Relaxed structures from a DFT study of SiH2Cl2 adsorbed on Mo(321)

They can include metastable forms and reference structures, such as a clean host or a free molecule. Learned potentials proposed many of the starting structures, and made any amorphous part.

A slab (Cl2H2Mo66Si), relaxed in rev-vdW-DF2 with the first 30 atoms held:
71
Lattice="9.9571 0 0 -1.9914 11.1768 0 0 0 25" pbc="T T F"
Mo 0 0 6
Mo 7.966 1.863 6
Mo 5.974 3.726 6
Mo 3.983 5.588 6
Mo 1.991 7.451 6
Mo 0 9.314 6
Mo 2.987 0.532 6.841
Mo 0.996 2.395 6.841
Mo 8.961 4.258 6.841
Mo 6.97 6.121 6.841
Mo 4.978 7.983 6.841
Mo 2.987 9.846 6.841
Mo 5.974 1.065 7.683
Mo 3.983 2.927 7.683
Mo 1.991 4.79 7.683
Mo 0 6.653 7.683
Mo 7.966 8.516 7.683
Mo 5.974 10.379 7.683
Mo 8.961 1.597 8.525
Mo 6.97 3.46 8.525
Mo 4.978 5.322 8.525
Mo 2.987 7.185 8.525
Mo 0.996 9.048 8.525
Mo -0.996 10.911 8.525
Mo 3.983 0.266 9.366
Mo 1.991 2.129 9.366
Mo 0 3.992 9.366
Mo 7.966 5.854 9.366
Mo 5.974 7.717 9.366
Mo 3.983 9.58 9.366
Mo 6.993 0.793 10.216
Mo 5.002 2.656 10.215
Mo 3.009 4.516 10.216
Mo 1.014 6.375 10.219
Mo -0.976 8.237 10.22
Mo 6.993 10.105 10.214
Mo 0.04 1.305 11.066
Mo 8.009 3.172 11.07
Mo 6.019 5.033 11.072
Mo 4.022 6.89 11.068
Mo 2.027 8.748 11.069
Mo 0.038 10.614 11.067
Mo 3.027 1.842 11.898
Mo 1.032 3.705 11.908
Mo -0.96 5.571 11.901
Mo 7 7.431 11.889
Mo 5.01 9.298 11.901
Mo 3.023 11.159 11.904
Mo 7.995 0.522 12.768
Mo 6.012 2.384 12.769
Mo 4.02 4.238 12.774
Mo 2.009 6.088 12.789
Mo 0.011 7.955 12.784
Mo 7.987 9.83 12.759
Mo 0.97 1.07 13.479
Mo 8.951 2.965 13.491
Mo 6.966 4.829 13.487
Mo 4.946 6.676 13.473
Mo 2.949 8.535 13.475
Mo 0.965 10.397 13.481
Mo 3.967 1.566 14.223
Mo 1.993 3.399 14.228
Mo 7.965 7.151 14.237
Mo 5.909 9.051 14.2
Mo 3.953 10.892 14.224
Mo 0.07 5.253 14.293
H 0.888 8.688 16.082
Cl 8.043 8.037 16.743
Cl 0.618 5.843 16.834
Si 0.154 7.872 17.085
H 0.367 8.164 18.527

A slab (Cl2H2Mo66Si), relaxed in rev-vdW-DF2 with the first 30 atoms held:
71
Lattice="9.9571 0 0 -1.9914 11.1768 0 0 0 25" pbc="T T F"
Mo 0 0 6
Mo 7.966 1.863 6
Mo 5.974 3.726 6
Mo 3.983 5.588 6
Mo 1.991 7.451 6
Mo 0 9.314 6
Mo 2.987 0.532 6.841
Mo 0.996 2.395 6.841
Mo 8.961 4.258 6.841
Mo 6.97 6.121 6.841
Mo 4.978 7.983 6.841
Mo 2.987 9.846 6.841
Mo 5.974 1.065 7.683
Mo 3.983 2.927 7.683
Mo 1.991 4.79 7.683
Mo 0 6.653 7.683
Mo 7.966 8.516 7.683
Mo 5.974 10.379 7.683
Mo 8.961 1.597 8.525
Mo 6.97 3.46 8.525
Mo 4.978 5.322 8.525
Mo 2.987 7.185 8.525
Mo 0.996 9.048 8.525
Mo -0.996 10.911 8.525
Mo 3.983 0.266 9.366
Mo 1.991 2.129 9.366
Mo 0 3.992 9.366
Mo 7.966 5.854 9.366
Mo 5.974 7.717 9.366
Mo 3.983 9.58 9.366
Mo 6.983 0.797 10.189
Mo 4.998 2.658 10.223
Mo 2.997 4.519 10.221
Mo 1.011 6.378 10.222
Mo -0.981 8.256 10.227
Mo 6.995 10.106 10.215
Mo 0.046 1.31 11.033
Mo 8.012 3.177 11.076
Mo 6.003 5.04 11.055
Mo 4.022 6.894 11.07
Mo 2.033 8.756 11.069
Mo 0.039 10.632 11.077
Mo 3.028 1.856 11.898
Mo 1.02 3.7 11.944
Mo -0.994 5.59 11.874
Mo 7.01 7.426 11.909
Mo 5.019 9.295 11.897
Mo 3.017 11.155 11.906
Mo 7.963 0.542 12.689
Mo 5.956 2.39 12.747
Mo 3.986 4.265 12.787
Mo 1.986 6.11 12.77
Mo 0.045 7.955 12.784
Mo 8.009 9.814 12.81
Mo 8.917 2.953 13.492
Mo 6.947 4.821 13.499
Mo 4.936 6.648 13.482
Mo 2.989 8.54 13.495
Mo 1.025 10.392 13.48
Mo 0.99 1.059 13.558
Mo 3.979 1.588 14.223
Mo 5.981 9.053 14.232
Mo 4.026 10.91 14.245
Mo 2.016 3.44 14.295
Mo -0.038 5.358 14.306
Mo 7.966 7.176 14.251
H 8.229 4.119 14.837
Si 8.983 0.216 14.953
H 0.631 0.753 15.328
Cl 1.205 4.563 16.306
Cl 8.404 0.69 16.94

A slab (Cl2H2Mo66Si), relaxed in rev-vdW-DF2 with the first 30 atoms held:
71
Lattice="9.9571 0 0 -1.9914 11.1768 0 0 0 25" pbc="T T F"
Mo 0 0 6
Mo 7.966 1.863 6
Mo 5.974 3.726 6
Mo 3.983 5.588 6
Mo 1.991 7.451 6
Mo 0 9.314 6
Mo 2.987 0.532 6.841
Mo 0.996 2.395 6.841
Mo 8.961 4.258 6.841
Mo 6.97 6.121 6.841
Mo 4.978 7.983 6.841
Mo 2.987 9.846 6.841
Mo 5.974 1.065 7.683
Mo 3.983 2.927 7.683
Mo 1.991 4.79 7.683
Mo 0 6.653 7.683
Mo 7.966 8.516 7.683
Mo 5.974 10.379 7.683
Mo 8.961 1.597 8.525
Mo 6.97 3.46 8.525
Mo 4.978 5.322 8.525
Mo 2.987 7.185 8.525
Mo 0.996 9.048 8.525
Mo -0.996 10.911 8.525
Mo 3.983 0.266 9.366
Mo 1.991 2.129 9.366
Mo 0 3.992 9.366
Mo 7.966 5.854 9.366
Mo 5.974 7.717 9.366
Mo 3.983 9.58 9.366
Mo 6.997 0.791 10.221
Mo 5.001 2.652 10.214
Mo 3.009 4.517 10.215
Mo 1.019 6.377 10.215
Mo -0.974 8.242 10.217
Mo 6.99 10.1 10.218
Mo 0.043 1.296 11.078
Mo 8.006 3.166 11.07
Mo 6.015 5.03 11.069
Mo 4.025 6.896 11.069
Mo 2.033 8.755 11.066
Mo 0.036 10.62 11.073
Mo 3.024 1.843 11.914
Mo 1.032 3.699 11.907
Mo -0.953 5.568 11.9
Mo 7.008 7.431 11.907
Mo 5.016 9.29 11.892
Mo 3.021 11.158 11.9
Mo 7.986 0.512 12.76
Mo 5.996 2.381 12.773
Mo 4.013 4.249 12.766
Mo 2.024 6.109 12.772
Mo 0.033 7.966 12.776
Mo 7.985 9.822 12.782
Mo 0.966 1.068 13.527
Mo 8.925 2.954 13.473
Mo 6.942 4.809 13.483
Mo 4.96 6.691 13.492
Mo 2.967 8.531 13.478
Mo 0.978 10.396 13.468
Mo 3.972 1.588 14.228
Mo 1.988 3.459 14.212
Mo -0.019 5.301 14.225
Mo 7.969 7.143 14.228
Mo 3.942 10.903 14.196
Mo 6.008 8.989 14.266
Cl 0.544 0.779 16.424
H -1.073 9.029 16.439
Cl 6.05 9.645 16.82
Si 8.094 10.066 17.151
H -1.716 10.122 18.628

A slab (Cl2H2Mo66Si), relaxed in rev-vdW-DF2 with the first 30 atoms held:
71
Lattice="9.9571 0 0 -1.9914 11.1768 0 0 0 25" pbc="T T F"
Mo 0 0 6
Mo 7.966 1.863 6
Mo 5.974 3.726 6
Mo 3.983 5.588 6
Mo 1.991 7.451 6
Mo 0 9.314 6
Mo 2.987 0.532 6.841
Mo 0.996 2.395 6.841
Mo 8.961 4.258 6.841
Mo 6.97 6.121 6.841
Mo 4.978 7.983 6.841
Mo 2.987 9.846 6.841
Mo 5.974 1.065 7.683
Mo 3.983 2.927 7.683
Mo 1.991 4.79 7.683
Mo 0 6.653 7.683
Mo 7.966 8.516 7.683
Mo 5.974 10.379 7.683
Mo 8.961 1.597 8.525
Mo 6.97 3.46 8.525
Mo 4.978 5.322 8.525
Mo 2.987 7.185 8.525
Mo 0.996 9.048 8.525
Mo -0.996 10.911 8.525
Mo 3.983 0.266 9.366
Mo 1.991 2.129 9.366
Mo 0 3.992 9.366
Mo 7.966 5.854 9.366
Mo 5.974 7.717 9.366
Mo 3.983 9.58 9.366
Mo 6.987 0.79 10.225
Mo 5 2.658 10.218
Mo 3.013 4.526 10.21
Mo 1.013 6.388 10.218
Mo -0.975 8.247 10.218
Mo 6.991 10.114 10.217
Mo 2.023 8.765 11.035
Mo 0.035 1.31 11.064
Mo 8.008 3.161 11.073
Mo 6.007 5.037 11.078
Mo 4.017 6.9 11.073
Mo 0.047 10.623 11.065
Mo 4.998 0.003 11.926
Mo 2.998 1.868 11.854
Mo 1.038 3.715 11.896
Mo -0.966 5.562 11.902
Mo 7.005 7.428 11.903
Mo 5.023 9.305 11.896
Mo 1.994 6.101 12.746
Mo 0.016 7.966 12.745
Mo 8.043 9.836 12.744
Mo 7.994 0.51 12.832
Mo 5.972 2.36 12.779
Mo 3.994 4.229 12.779
Mo 1.022 1.109 13.459
Mo 8.934 2.954 13.483
Mo 6.934 4.797 13.476
Mo 2.957 8.549 13.496
Mo 0.992 10.447 13.459
Mo 4.963 6.635 13.56
Mo 2.006 3.417 14.229
Mo -0.035 5.287 14.203
Mo 7.928 7.176 14.229
Mo 6.001 9.024 14.244
Mo 3.99 1.609 14.342
Mo 3.98 10.874 14.347
H 5.888 10.972 14.699
H 2.529 8.55 15.296
Si 4.157 8.116 15.633
Cl 5.079 0.849 16.359
Cl 3.73 7.645 17.615

A slab (Cl2H2Mo66Si), relaxed in rev-vdW-DF2 with the first 30 atoms held:
71
Lattice="9.9571 0 0 -1.9914 11.1768 0 0 0 25" pbc="T T F"
Mo 0 0 6
Mo 7.966 1.863 6
Mo 5.974 3.726 6
Mo 3.983 5.588 6
Mo 1.991 7.451 6
Mo 0 9.314 6
Mo 2.987 0.532 6.841
Mo 0.996 2.395 6.841
Mo 8.961 4.258 6.841
Mo 6.97 6.121 6.841
Mo 4.978 7.983 6.841
Mo 2.987 9.846 6.841
Mo 5.974 1.065 7.683
Mo 3.983 2.927 7.683
Mo 1.991 4.79 7.683
Mo 0 6.653 7.683
Mo 7.966 8.516 7.683
Mo 5.974 10.379 7.683
Mo 8.961 1.597 8.525
Mo 6.97 3.46 8.525
Mo 4.978 5.322 8.525
Mo 2.987 7.185 8.525
Mo 0.996 9.048 8.525
Mo -0.996 10.911 8.525
Mo 3.983 0.266 9.366
Mo 1.991 2.129 9.366
Mo 0 3.992 9.366
Mo 7.966 5.854 9.366
Mo 5.974 7.717 9.366
Mo 3.983 9.58 9.366
Mo 6.984 0.793 10.216
Mo 4.988 2.654 10.211
Mo 3.001 4.521 10.219
Mo 1.017 6.391 10.216
Mo -0.972 8.255 10.22
Mo 6.989 10.11 10.219
Mo 7.979 3.171 11.008
Mo 0.044 1.306 11.074
Mo 6.01 5.032 11.069
Mo 4.023 6.906 11.067
Mo 2.029 8.765 11.069
Mo 0.025 10.639 11.087
Mo 3.011 1.862 11.915
Mo 1.01 3.731 11.856
Mo -0.975 5.573 11.899
Mo 7.012 7.445 11.894
Mo 5.005 9.304 11.917
Mo 2.989 11.17 11.855
Mo 7.961 0.479 12.745
Mo 4.027 4.26 12.724
Mo 5.966 2.344 12.77
Mo 1.998 6.08 12.781
Mo 0.027 7.943 12.775
Mo 7.983 9.824 12.789
Mo 8.918 2.922 13.471
Mo 6.968 4.862 13.482
Mo 4.961 6.688 13.476
Mo 2.962 8.562 13.46
Mo 0.996 10.431 13.474
Mo 0.961 1.129 13.573
H 7.112 3.057 14.249
Mo 4.047 1.542 14.295
Mo 2.018 3.459 14.314
Mo -0.015 5.25 14.286
Mo 7.962 7.158 14.25
Mo 5.992 8.971 14.283
Mo 3.965 10.895 14.316
Si 0.039 2.806 15.655
Cl 3.478 2.833 16.254
Cl 5.168 10.125 16.299
H -0.224 2.451 17.093
